Relaxed surfaces of Ba3Zr2O7 (I4/mmm)

Miller indices refer to the conventional cell with roughly a = 4.2 Å, c = 21.9 Å. A slab's termination, or an adsorbate's site, needn't be the most stable one. Unless it was free, the lattice is the bulk crystal's, which may come from another functional.

A (001) slab (3 Ba, 7 O and 2 Zr atoms), relaxed in r2SCAN:
12
Lattice="4.2035 0 0 0 4.2035 0 0 0 24.2368" pbc="T T F"
O 0 0 7.927
Ba 2.102 2.102 8.065
Zr 0 0 9.972
O 2.102 0 9.996
O 0 2.102 9.996
O 0 0 12.118
Ba 2.102 2.102 12.118
O 2.102 0 14.241
O 0 2.102 14.241
Zr 0 0 14.265
Ba 2.102 2.102 16.172
O 0 0 16.31

A (001) slab with F added as an adsorbate (6 Ba, 1 F, 14 O and 4 Zr atoms, net moment 1 μB), relaxed in r2SCAN with the first 14 atoms held:
25
Lattice="4.2035 4.2035 0 -4.2035 4.2035 0 0 0 24.2368" pbc="T T F"
O 0 0 6.677
O 0 4.204 6.677
Ba -2.102 2.102 6.815
Ba 2.102 2.102 6.815
Zr 0 0 8.722
O 0 2.102 8.746
O -2.102 4.204 8.746
Zr 0 4.204 8.722
O 2.102 4.204 8.746
O 0 6.305 8.746
O 0 0 10.868
Ba -2.102 2.102 10.868
Ba 2.102 2.102 10.868
O 0 4.204 10.868
Zr -0.004 0.017 12.914
O 0.139 2.077 12.911
O -2.115 4.044 12.953
O 2.108 4.32 12.971
Zr -0.008 4.213 13.069
O -0.128 6.34 13.143
O 0.023 0.523 15.019
O -0.006 3.975 15.027
Ba -2.159 2.205 15.113
Ba 2.134 2.226 15.151
F 0.003 6.859 16.492

A (001) slab (6 Ba, 14 O and 4 Zr atoms), relaxed in r2SCAN with the first 14 atoms held:
24
Lattice="4.2035 4.2035 0 -4.2035 4.2035 0 0 0 24.2368" pbc="T T F"
O 0 0 6.677
O 0 4.204 6.677
Ba -2.102 2.102 6.815
Ba 2.102 2.102 6.815
Zr 0 0 8.722
O 0 2.102 8.746
O -2.102 4.204 8.746
Zr 0 4.204 8.722
O 2.102 4.204 8.746
O 0 6.305 8.746
O 0 0 10.868
Ba -2.102 2.102 10.868
Ba 2.102 2.102 10.868
O 0 4.204 10.868
O 0.212 2.102 12.946
O -2.104 3.987 12.989
Zr -0.007 4.207 13.013
Zr 4.197 4.206 13.013
O 2.099 4.417 13.001
O -0.215 6.305 13.04
Ba -2.07 2.115 14.947
Ba 2.027 2.106 14.949
O 0.024 0.102 15.057
O 0 4.091 15.057
